Relaxed surfaces of CsTb7Cu12Ni4Sb2Si14 (P4mm)

Miller indices refer to the conventional cell with roughly a = 4.0 Å, c = 43.0 Å. A slab's termination, or an adsorbate's site, needn't be the most stable one. Unless it was free, the lattice is the bulk crystal's, which may come from another functional.

A (112) slab (4 Cs, 48 Cu, 16 Ni, 8 Sb, 56 Si and 28 Tb atoms), relaxed in r2SCAN with the first 59 atoms held:
160
Lattice="5.6 0 0 0 43.3534 0 0 0 27.4862" pbc="T T F"
Cu 1.4 3.476 11.842
Cu 4.2 3.476 11.842
Tb 0 35.502 11.778
Si 0 14.832 11.909
Si 2.8 36.618 11.923
Tb 2.8 15.891 12.047
Ni 0 17.097 12.204
Cu 1.4 27.904 12.2
Cu 4.2 27.904 12.2
Sb 0 39.586 12.31
Cu 1.4 8.371 12.479
Cu 4.2 8.371 12.479
Ni 2.8 19.416 12.506
Tb 0 20.569 12.656
Cs 2.8 42.263 12.658
Si 2.8 21.714 12.805
Cu 1.4 32.816 12.84
Cu 4.2 32.816 12.84
Sb 0 1.595 13.008
Cu 1.4 13.29 13.12
Cu 4.2 13.29 13.12
Si 0 24.054 13.11
Tb 2.8 25.284 13.27
Si 2.8 4.569 13.396
Si 0 26.426 13.419
Tb 0 5.689 13.542
Cu 1.4 37.708 13.477
Cu 4.2 37.708 13.477
Si 2.8 6.89 13.698
Si 1.4 18.074 13.743
Si 4.2 18.074 13.743
Si 2.8 29.005 13.755
Tb 0 30.184 13.909
Si 0 9.487 14.036
Si 2.8 31.336 14.059
Tb 2.8 10.641 14.187
Si 0 11.827 14.341
Ni 1.4 22.739 14.351
Ni 4.2 22.739 14.351
Si 0 33.933 14.397
Cu 1.4 3.115 14.618
Cu 4.2 3.115 14.618
Tb 2.8 35.14 14.554
Si 2.8 14.471 14.686
Si 0 36.257 14.7
Tb 0 15.53 14.823
Ni 2.8 16.735 14.98
Cu 1.4 27.542 14.976
Cu 4.2 27.542 14.976
Sb 2.8 39.225 15.086
Cu 1.4 8.009 15.256
Cu 4.2 8.009 15.256
Ni 0 19.054 15.283
Tb 2.8 20.207 15.433
Cs 0 41.901 15.435
Si 0 21.353 15.582
Cu 1.4 32.455 15.616
Cu 4.2 32.455 15.616
Sb 2.8 1.233 15.785
Si 2.817 29.816 8.096
Sb 1.943 38.541 8.15
Si 0.006 10.31 8.358
Tb 0.025 30.951 8.444
Si 1.377 18.766 8.473
Si 2.844 32.066 8.545
Tb 2.805 11.445 8.719
Cs 4.796 41.141 8.667
Si 0 12.573 8.837
Si 0.066 34.745 8.862
Ni 1.304 23.457 8.979
Ni 4.282 23.453 8.978
Tb 2.844 35.783 9.049
Si 0.009 37.06 9.027
Si 2.804 15.226 9.177
Cu 1.527 3.754 9.349
Cu 4.08 3.756 9.344
Tb 5.596 16.238 9.292
Ni 2.854 17.419 9.413
Cu 1.508 28.426 9.471
Cu 4.112 28.416 9.471
Cu 1.308 8.933 9.745
Cu 4.297 8.94 9.748
Ni 5.544 19.83 9.75
Tb 2.823 20.993 9.875
Cu 1.419 33.207 9.993
Cu 4.249 33.257 9.985
Si 5.597 22.065 10.084
Sb 2.809 1.793 10.244
Cu 1.415 13.707 10.29
Cu 4.194 13.693 10.298
Si 2.794 24.398 10.321
Si 0 4.99 10.515
Tb 5.597 25.601 10.474
Si 2.8 26.778 10.534
Cu 4.259 37.977 10.701
Cu 1.428 38.083 10.716
Tb 2.802 6.135 10.811
Si 0.002 7.308 10.802
Si 1.411 18.433 10.942
Si 4.197 18.436 10.924
Si 0.006 29.385 10.946
Si 2.8 9.871 11.234
Tb 2.808 30.635 11.19
Si 0.006 31.74 11.262
Tb 0.002 11.094 11.466
Si 2.799 12.227 11.553
Ni 1.41 23.096 11.622
Ni 4.174 23.113 11.631
Si 2.802 34.281 11.626
Cu 1.421 12.926 15.879
Cu 4.194 12.938 15.888
Si 2.801 23.683 15.885
Tb 5.598 24.875 15.973
Si 0.018 4.234 16.153
Si 2.798 26.082 16.239
Cu 1.406 37.361 16.21
Cu 4.193 37.359 16.209
Tb 2.826 5.265 16.273
Si 0.014 6.559 16.483
Si 1.419 17.741 16.537
Si 4.189 17.74 16.544
Tb 2.8 29.746 16.625
Si 5.599 28.555 16.657
Si 2.815 9.082 16.919
Tb 0.018 10.156 16.929
Si 5.599 30.849 16.904
Ni 1.41 22.366 17.145
Si 2.812 11.395 17.2
Ni 4.178 22.35 17.154
Cu 4.265 2.725 17.312
Si 2.8 33.588 17.306
Tb 5.599 34.788 17.273
Cu 1.427 2.821 17.411
Si 0.007 14.209 17.524
Tb 2.799 15.247 17.572
Si 2.798 35.904 17.593
Ni 0.08 16.423 17.758
Cu 1.328 26.996 17.78
Cu 4.27 26.994 17.779
Sb 0.003 39.076 17.792
Cu 1.543 7.434 17.99
Cu 4.157 7.504 17.997
Ni 2.724 18.742 18.093
Tb 0.019 19.896 18.181
Si 2.803 20.949 18.249
Cu 1.333 32.125 18.206
Cu 4.269 32.126 18.207
Cu 1.274 12.539 18.428
Cu 4.358 12.529 18.432
Si 5.597 23.403 18.508
Cu 1.27 37.138 18.735
Cu 4.329 37.143 18.732
Tb 2.796 24.474 18.753
Si 2.884 3.744 19
Tb 0.068 4.994 19.039
Si 4.205 17.421 19.041
Si 5.599 25.626 19.142
Si 2.889 6.055 19.312
Cs 2.055 42.929 19.361
Sb 4.805 2.18 19.83

A (102) slab (3 Cs, 36 Cu, 12 Ni, 6 Sb, 42 Si and 21 Tb atoms), relaxed in r2SCAN with the first 40 atoms held:
120
Lattice="3.9598 0 0 0 43.7136 0 0 0 27.6731" pbc="T T F"
Tb 0 10.912 12.084
Si 1.98 21.894 12.094
Cu 1.98 33.084 12.142
Ni 0 23.09 12.314
Sb 1.98 1.582 12.379
Si 0 34.371 12.379
Cu 1.98 13.36 12.535
Cu 0 3.268 12.689
Tb 1.98 25.435 12.746
Si 0 14.71 12.784
Si 0 36.675 12.804
Cu 1.98 37.936 13.036
Tb 1.98 5.642 13.127
Ni 0 16.956 13.198
Cu 0 27.853 13.192
Si 1.98 18.105 13.409
Si 1.98 29.125 13.426
Cu 0 8.122 13.584
Si 1.98 9.408 13.82
Tb 0 20.399 13.832
Cs 0 42.274 13.835
Si 1.98 31.436 13.852
Cu 0 32.725 14.089
Si 1.98 11.73 14.248
Ni 1.98 22.731 14.262
Cu 0 13.001 14.482
Si 0 23.856 14.469
Tb 1.98 35.21 14.547
Cu 1.98 2.91 14.636
Si 0 4.172 14.869
Tb 1.98 15.402 14.925
Si 0 26.208 14.902
Cu 0 37.577 14.983
Cu 1.98 27.495 15.139
Si 0 6.474 15.293
Sb 1.98 39.26 15.293
Si 0 17.746 15.356
Cu 1.98 7.764 15.531
Ni 1.98 18.897 15.568
Tb 0 29.936 15.589
Sb 1.98 3.503 7.665
Si 1.98 22.997 8.171
Tb 0 11.883 8.364
Si 0 35.073 8.374
Cu 1.98 33.912 8.532
Ni 0 23.773 8.636
Cu 1.98 14.096 8.776
Si 0 15.315 8.826
Tb 1.98 26.098 8.928
Si 0 37.314 8.871
Cu 0 4.052 9.023
Cs 0 0.345 9.292
Tb 1.98 6.359 9.331
Ni 0 17.639 9.282
Cu 0 28.618 9.426
Si 1.98 29.783 9.383
Cu 1.98 38.399 9.392
Si 1.98 18.792 9.475
Si 1.98 10.087 9.666
Cu 0 8.919 9.782
Tb 0 21.115 9.838
Si 1.98 32.061 9.927
Cu 0 33.372 10.146
Si 1.98 12.409 10.372
Ni 1.98 23.461 10.418
Cu 1.98 3.651 10.686
Cu 0 13.697 10.674
Si 0 24.602 10.663
Tb 1.98 35.879 10.686
Tb 1.98 16.133 10.99
Si 0 26.939 10.981
Si 0 4.947 11.072
Cu 0 38.309 11.058
Cu 1.98 28.225 11.254
Si 0 7.244 11.376
Si 0 18.463 11.412
Sb 1.98 40.013 11.394
Cu 1.98 8.532 11.613
Ni 1.98 19.617 11.651
Tb 0 30.641 11.704
Si 1.98 21.151 15.921
Tb 0 10.211 15.959
Cu 1.98 32.306 16.064
Ni 0 22.376 16.215
Sb 1.98 0.838 16.284
Si 0 33.602 16.296
Cu 1.98 12.653 16.422
Cu 0 2.54 16.616
Tb 1.98 24.717 16.644
Si 0 35.901 16.602
Si 0 14.022 16.671
Tb 1.98 4.973 16.987
Cu 1.98 37.196 16.991
Ni 0 16.243 17.086
Cu 0 27.104 17.056
Si 1.98 17.406 17.31
Si 1.98 28.414 17.321
Cu 0 7.484 17.524
Si 1.98 8.798 17.744
Tb 0 19.736 17.781
Ni 1.98 22.193 17.895
Cu 0 31.92 17.885
Si 1.98 30.738 17.995
Cu 0 12.247 18.164
Cu 1.98 2.454 18.285
Si 1.98 11.081 18.271
Tb 1.98 34.495 18.343
Si 0 23.123 18.443
Cs 0 40.501 18.382
Tb 1.98 14.737 18.724
Cu 0 36.796 18.652
Si 0 3.542 18.803
Si 0 25.519 18.933
Cu 1.98 26.715 18.899
Cu 1.98 6.943 19.137
Si 0 5.783 19.297
Si 0 16.974 19.323
Tb 0 28.964 19.314
Ni 1.98 17.957 19.444
Sb 1.98 37.344 20.015

A (100) slab (3 Cs, 36 Cu, 12 Ni, 6 Sb, 42 Si and 21 Tb atoms), relaxed in r2SCAN with the first 60 atoms held:
120
Lattice="3.9598 0 0 0 42.9902 0 0 0 28.2595" pbc="T T F"
Cu 1.98 4.418 12.15
Si 0 5.702 12.15
Si 0 8.042 12.15
Cu 1.98 9.353 12.15
Tb 0 11.826 12.15
Cu 1.98 14.314 12.15
Si 0 15.687 12.15
Ni 0 17.971 12.15
Si 1.98 19.139 12.15
Tb 0 21.472 12.15
Ni 1.98 23.843 12.15
Si 0 24.987 12.15
Si 0 27.378 12.15
Cu 1.98 28.687 12.15
Tb 0 31.169 12.15
Cu 1.98 33.641 12.15
Si 0 34.949 12.15
Si 0 37.293 12.15
Cu 1.98 38.574 12.15
Cs 0 42.985 12.15
Sb 1.98 2.702 14.13
Cu 0 4.418 14.13
Tb 1.98 6.831 14.13
Cu 0 9.353 14.13
Si 1.98 10.661 14.13
Si 1.98 13.021 14.13
Cu 0 14.314 14.13
Tb 1.98 16.755 14.13
Si 0 19.139 14.13
Ni 1.98 20.309 14.13
Si 1.98 22.627 14.13
Ni 0 23.843 14.13
Tb 1.98 26.228 14.13
Cu 0 28.687 14.13
Si 1.98 29.98 14.13
Si 1.98 32.33 14.13
Cu 0 33.641 14.13
Tb 1.98 36.167 14.13
Cu 0 38.574 14.13
Sb 1.98 40.285 14.13
Cu 1.98 4.418 16.11
Si 0 5.702 16.11
Si 0 8.042 16.11
Cu 1.98 9.353 16.11
Tb 0 11.826 16.11
Cu 1.98 14.314 16.11
Si 0 15.687 16.11
Ni 0 17.971 16.11
Si 1.98 19.139 16.11
Tb 0 21.472 16.11
Ni 1.98 23.843 16.11
Si 0 24.987 16.11
Si 0 27.378 16.11
Cu 1.98 28.687 16.11
Tb 0 31.169 16.11
Cu 1.98 33.641 16.11
Si 0 34.949 16.11
Si 0 37.293 16.11
Cu 1.98 38.574 16.11
Cs 0 42.985 16.11
Cs 0 0.002 8.101
Sb 1.98 3 9.726
Sb 1.98 39.994 9.723
Si 1.98 10.635 10.043
Si 1.98 32.352 10.049
Si 1.98 13.016 10.061
Si 0 19.097 10.108
Si 1.98 22.668 10.142
Si 1.98 29.975 10.05
Ni 1.98 20.277 10.16
Cu 0 4.406 10.303
Tb 1.98 6.855 10.301
Cu 0 9.444 10.305
Tb 1.98 16.813 10.268
Tb 1.98 26.137 10.266
Cu 0 28.787 10.31
Cu 0 33.547 10.309
Tb 1.98 36.141 10.3
Cu 0 38.587 10.303
Cu 0 14.19 10.359
Ni 0 23.722 10.361
Si 1.98 22.565 18.016
Sb 1.98 2.781 18.096
Tb 1.98 6.946 18.08
Cu 0 9.379 18.056
Si 1.98 10.681 18.086
Si 1.98 13.028 18.092
Cu 0 14.327 18.056
Tb 1.98 16.785 18.139
Si 0 19.117 18.136
Ni 1.98 20.285 18.113
Ni 0 23.828 18.082
Tb 1.98 26.209 18.098
Cu 0 28.637 18.126
Si 1.98 29.949 18.121
Si 1.98 32.295 18.085
Cu 0 33.612 18.054
Tb 1.98 36.055 18.08
Sb 1.98 40.214 18.095
Cu 0 4.526 18.208
Cu 0 38.468 18.209
Cu 1.98 4.738 19.83
Ni 1.98 23.934 19.775
Cu 1.98 38.256 19.83
Cu 1.98 9.38 19.965
Tb 0 11.825 19.965
Cu 1.98 14.389 19.956
Tb 0 21.501 19.988
Cu 1.98 28.569 19.962
Tb 0 31.192 19.969
Cu 1.98 33.615 19.953
Si 0 15.619 20.128
Ni 0 17.98 20.104
Si 0 24.946 20.146
Si 0 5.929 20.173
Si 0 8.254 20.235
Si 1.98 19.161 20.16
Si 0 27.381 20.226
Si 0 34.74 20.228
Si 0 37.065 20.174

A (102) slab (3 Cs, 36 Cu, 12 Ni, 6 Sb, 42 Si and 21 Tb atoms), relaxed in r2SCAN with the first 60 atoms held:
120
Lattice="3.9598 0 0 0 43.7136 0 0 0 30.7451" pbc="T T F"
Cu 1.98 2.91 12.473
Si 0 4.172 12.705
Si 0 26.208 12.738
Tb 1.98 15.402 12.761
Cu 0 37.577 12.819
Cu 1.98 27.495 12.975
Si 0 6.474 13.129
Sb 1.98 39.26 13.129
Si 0 17.746 13.193
Cu 1.98 7.764 13.367
Ni 1.98 18.897 13.405
Tb 0 29.936 13.425
Tb 0 10.195 13.815
Si 1.98 21.177 13.825
Cu 1.98 32.367 13.873
Ni 0 22.373 14.045
Sb 1.98 0.864 14.109
Si 0 33.653 14.11
Cu 1.98 12.643 14.266
Cu 0 2.551 14.42
Si 0 13.993 14.514
Tb 1.98 24.717 14.477
Si 0 35.958 14.534
Cu 1.98 37.218 14.767
Tb 1.98 4.925 14.857
Ni 0 16.238 14.928
Cu 0 27.136 14.922
Si 1.98 17.387 15.14
Si 1.98 28.408 15.157
Cu 0 7.405 15.314
Si 1.98 8.691 15.551
Tb 0 19.682 15.562
Si 1.98 30.719 15.582
Cs 0 41.556 15.566
Cu 0 32.008 15.82
Si 1.98 11.012 15.979
Ni 1.98 22.014 15.992
Cu 0 12.284 16.213
Si 0 23.139 16.199
Tb 1.98 34.492 16.278
Cu 1.98 2.192 16.367
Si 0 3.455 16.6
Si 0 25.49 16.632
Tb 1.98 14.684 16.655
Cu 0 36.859 16.714
Cu 1.98 26.777 16.87
Si 0 5.757 17.024
Sb 1.98 38.543 17.024
Si 0 17.029 17.087
Cu 1.98 7.046 17.261
Ni 1.98 18.179 17.299
Tb 0 29.218 17.319
Tb 0 9.478 17.709
Si 1.98 20.459 17.719
Cu 1.98 31.649 17.767
Ni 0 21.655 17.939
Sb 1.98 0.147 18.003
Si 0 32.936 18.004
Cu 1.98 11.925 18.16
Cu 0 1.833 18.314
Si 1.98 12.697 8.214
Cu 0 13.702 8.559
Si 0 5.101 8.754
Cu 1.98 3.876 8.87
Tb 1.98 16.136 8.953
Si 0 7.385 9.108
Si 0 18.453 9.217
Ni 1.98 19.631 9.472
Cu 1.98 8.453 9.563
Tb 0 10.926 9.852
Si 1.98 21.998 9.925
Sb 1.98 1.652 10.224
Cu 0 3.375 10.439
Ni 0 22.985 10.375
Cu 1.98 13.407 10.484
Si 0 14.74 10.652
Tb 1.98 25.29 10.665
Tb 1.98 5.743 10.986
Ni 0 16.972 11.025
Si 1.98 29.145 11.144
Si 1.98 18.133 11.2
Cu 0 27.928 11.19
Cu 0 8.143 11.437
Cs 0 42.328 11.404
Si 1.98 9.433 11.635
Tb 0 20.415 11.616
Si 1.98 31.48 11.568
Cu 0 32.599 12.047
Si 1.98 11.72 12.078
Ni 1.98 22.736 12.145
Cu 0 12.99 12.341
Si 0 23.876 12.387
Tb 1.98 35.13 12.492
Si 0 13.195 18.439
Tb 1.98 23.986 18.385
Si 0 35.238 18.467
Tb 1.98 4.295 18.659
Cu 1.98 36.486 18.665
Ni 0 15.528 18.809
Cu 0 26.372 18.836
Cu 0 6.717 19.137
Si 1.98 16.668 19.088
Si 1.98 27.659 19.069
Tb 0 18.986 19.383
Si 1.98 7.742 19.498
Si 1.98 29.967 19.464
Ni 1.98 21.467 19.676
Cu 0 31.265 19.673
Cs 0 40.735 19.733
Si 0 22.402 20.185
Tb 1.98 33.646 20.158
Cu 1.98 25.984 20.641
Si 0 24.778 20.692
Cu 0 35.976 20.752
Sb 1.98 37.7 20.955
Tb 0 28.535 21.121
Cu 1.98 30.903 21.549
Si 0 31.955 22.026
Cu 1.98 35.47 22.31
Si 0 34.241 22.424
